Relaxed structures: Fm-3m LaSe(100) on Fm-3m ThP(100)

8 cells of LaSe(100) on 9 of ThP(100), with [010] along [011]; the film is strained by +2.1% and +2.1% in the plane and −0.5% along its normal. The learned potential PET-MAD placed the film on the substrate, for up to three pairs of terminations. DFT then relaxed up to 6 Å on each side of the interface, with the rest of the substrate held and the rest of the film rigid, and the same atoms of each slab alone.

The interface (32 La, 36 P, 32 Se and 36 Th atoms), relaxed in r2SCAN+rVV10:
136
Lattice="12.4192 0 0 0 12.4192 0 0 0 34.56" pbc="T T F"
P 0.01 4.136 6.747
P 4.149 4.136 6.747
P 8.289 4.136 6.747
P 0.01 8.276 6.747
P 4.149 8.276 6.747
P 8.289 8.276 6.747
P 0.01 12.415 6.747
P 4.149 12.415 6.747
P 8.289 12.415 6.747
Th 2.078 2.066 6.952
Th 6.217 2.066 6.952
Th 10.357 2.066 6.952
Th 2.078 6.206 6.952
Th 6.217 6.206 6.952
Th 10.357 6.206 6.952
Th 2.078 10.346 6.952
Th 6.217 10.346 6.952
Th 10.357 10.346 6.952
Th 0.003 0.001 9.74
Th 4.143 0.001 9.74
Th 8.282 0.001 9.74
P 2.072 2.07 9.729
P 6.212 2.07 9.729
P 10.352 2.07 9.729
Th 0.003 4.141 9.74
Th 4.143 4.141 9.74
Th 8.282 4.141 9.74
P 2.072 6.209 9.729
P 6.212 6.209 9.729
P 10.352 6.209 9.729
Th 0.003 8.28 9.74
Th 4.143 8.28 9.74
Th 8.282 8.28 9.74
P 2.072 10.349 9.729
P 6.212 10.349 9.729
P 10.352 10.349 9.729
P 4.141 0.015 12.626
Th 10.351 2.073 12.639
P 0.015 4.141 12.626
P 8.267 4.141 12.626
Th 10.351 6.209 12.639
P 4.141 8.267 12.626
Th 2.073 10.351 12.639
Th 6.209 10.351 12.639
Th 10.351 10.35 12.62
P 0.002 0.002 12.657
P 8.28 0.002 12.658
Th 2.079 2.079 12.651
Th 6.203 2.079 12.651
P 4.141 4.141 12.671
Th 2.079 6.203 12.651
Th 6.203 6.203 12.651
P 0.002 8.28 12.657
P 8.28 8.28 12.658
Th 8.377 4.141 15.404
Th 12.321 4.141 15.406
Th 4.14 8.379 15.405
Th 4.14 12.324 15.404
Th 0.042 0.042 15.491
Th 8.239 0.043 15.492
Th 0.042 8.241 15.49
Th 8.24 8.239 15.491
P 10.35 10.351 15.501
P 10.35 1.997 15.609
Th 4.142 4.14 15.559
P 10.35 6.285 15.609
P 1.997 10.351 15.609
P 6.285 10.351 15.609
P 2.106 2.109 15.654
P 6.175 2.107 15.656
P 2.107 6.174 15.653
P 6.173 6.176 15.654
La 10.357 1.128 18.592
Se 4.148 4.136 18.631
Se 10.36 4.136 18.614
La 10.357 7.145 18.592
La 1.139 10.346 18.592
Se 4.147 10.344 18.614
La 7.156 10.346 18.593
Se 0.981 0.968 18.725
Se 7.316 0.968 18.723
La 4.151 1.156 18.669
La 1.169 4.133 18.666
La 7.127 4.133 18.67
La 4.15 7.115 18.667
Se 0.981 7.303 18.726
Se 7.315 7.303 18.724
Se 10.358 10.345 18.87
La 1.038 1.025 21.743
Se 4.148 1.013 21.677
La 7.259 1.026 21.742
Se 10.358 1.031 21.669
Se 1.025 4.136 21.676
La 4.149 4.136 21.666
Se 7.271 4.136 21.677
La 10.357 4.136 21.701
La 1.037 7.247 21.744
La 7.259 7.246 21.743
Se 10.358 7.241 21.669
Se 4.148 7.259 21.676
Se 1.044 10.346 21.669
La 4.148 10.345 21.701
Se 7.253 10.346 21.669
La 10.358 10.345 21.769
Se 1.042 1.031 24.71
La 4.149 1.032 24.748
Se 7.252 1.031 24.71
La 10.358 1.032 24.748
La 1.044 4.137 24.748
Se 4.147 4.136 24.71
La 7.253 4.137 24.748
Se 10.357 4.136 24.71
Se 1.042 7.24 24.71
La 4.149 7.242 24.748
Se 7.252 7.24 24.71
La 10.358 7.242 24.748
La 1.044 10.346 24.748
Se 4.147 10.345 24.71
La 7.253 10.346 24.748
Se 10.357 10.345 24.71
La 1.04 1.033 27.59
La 7.249 1.033 27.59
La 4.144 4.138 27.59
La 10.354 4.138 27.59
La 1.04 7.243 27.59
La 7.249 7.243 27.59
La 4.144 10.348 27.59
La 10.354 10.348 27.59
Se 4.146 1.033 27.869
Se 10.356 1.033 27.869
Se 1.042 4.138 27.869
Se 7.251 4.138 27.869
Se 4.146 7.243 27.869
Se 10.356 7.243 27.869
Se 1.042 10.348 27.869
Se 7.251 10.348 27.869

The strained slab of Fm-3m LaSe(100) alone (32 La and 32 Se atoms), relaxed in r2SCAN+rVV10:
64
Lattice="12.4192 0 0 0 12.4192 0 0 0 22.4" pbc="T T F"
Se 1.046 1.037 6.56
Se 7.256 1.037 6.56
Se 4.151 4.142 6.56
Se 10.361 4.142 6.56
Se 1.046 7.247 6.56
Se 7.256 7.247 6.56
Se 4.151 10.352 6.56
Se 10.361 10.352 6.56
La 4.149 1.038 6.842
La 10.359 1.038 6.842
La 1.044 4.142 6.842
La 7.254 4.142 6.842
La 4.149 7.247 6.842
La 10.359 7.247 6.842
La 1.044 10.352 6.842
La 7.254 10.352 6.842
La 1.047 1.036 9.683
Se 4.151 1.034 9.724
La 7.257 1.036 9.683
Se 10.36 1.034 9.724
Se 1.046 4.139 9.724
La 4.152 4.14 9.683
Se 7.256 4.139 9.724
La 10.362 4.14 9.683
La 1.047 7.245 9.683
Se 4.151 7.244 9.724
La 7.257 7.245 9.683
Se 10.36 7.244 9.724
Se 1.046 10.349 9.724
La 4.152 10.35 9.683
Se 7.256 10.349 9.724
La 10.362 10.35 9.683
Se 1.046 1.034 12.681
La 4.153 1.035 12.719
Se 7.256 1.034 12.681
La 10.362 1.035 12.719
La 1.048 4.14 12.719
Se 4.151 4.139 12.681
La 7.257 4.14 12.719
Se 10.361 4.139 12.681
Se 1.046 7.244 12.681
La 4.153 7.245 12.719
Se 7.256 7.244 12.681
La 10.362 7.245 12.719
La 1.048 10.349 12.719
Se 4.151 10.348 12.681
La 7.257 10.349 12.719
Se 10.361 10.348 12.681
La 1.044 1.037 15.561
La 7.253 1.037 15.561
La 4.149 4.141 15.561
La 10.358 4.141 15.561
La 1.044 7.246 15.561
La 7.253 7.246 15.561
La 4.149 10.351 15.561
La 10.358 10.351 15.561
Se 4.151 1.037 15.84
Se 10.36 1.037 15.84
Se 1.046 4.141 15.84
Se 7.255 4.141 15.84
Se 4.151 7.246 15.84
Se 10.36 7.246 15.84
Se 1.046 10.351 15.84
Se 7.255 10.351 15.84
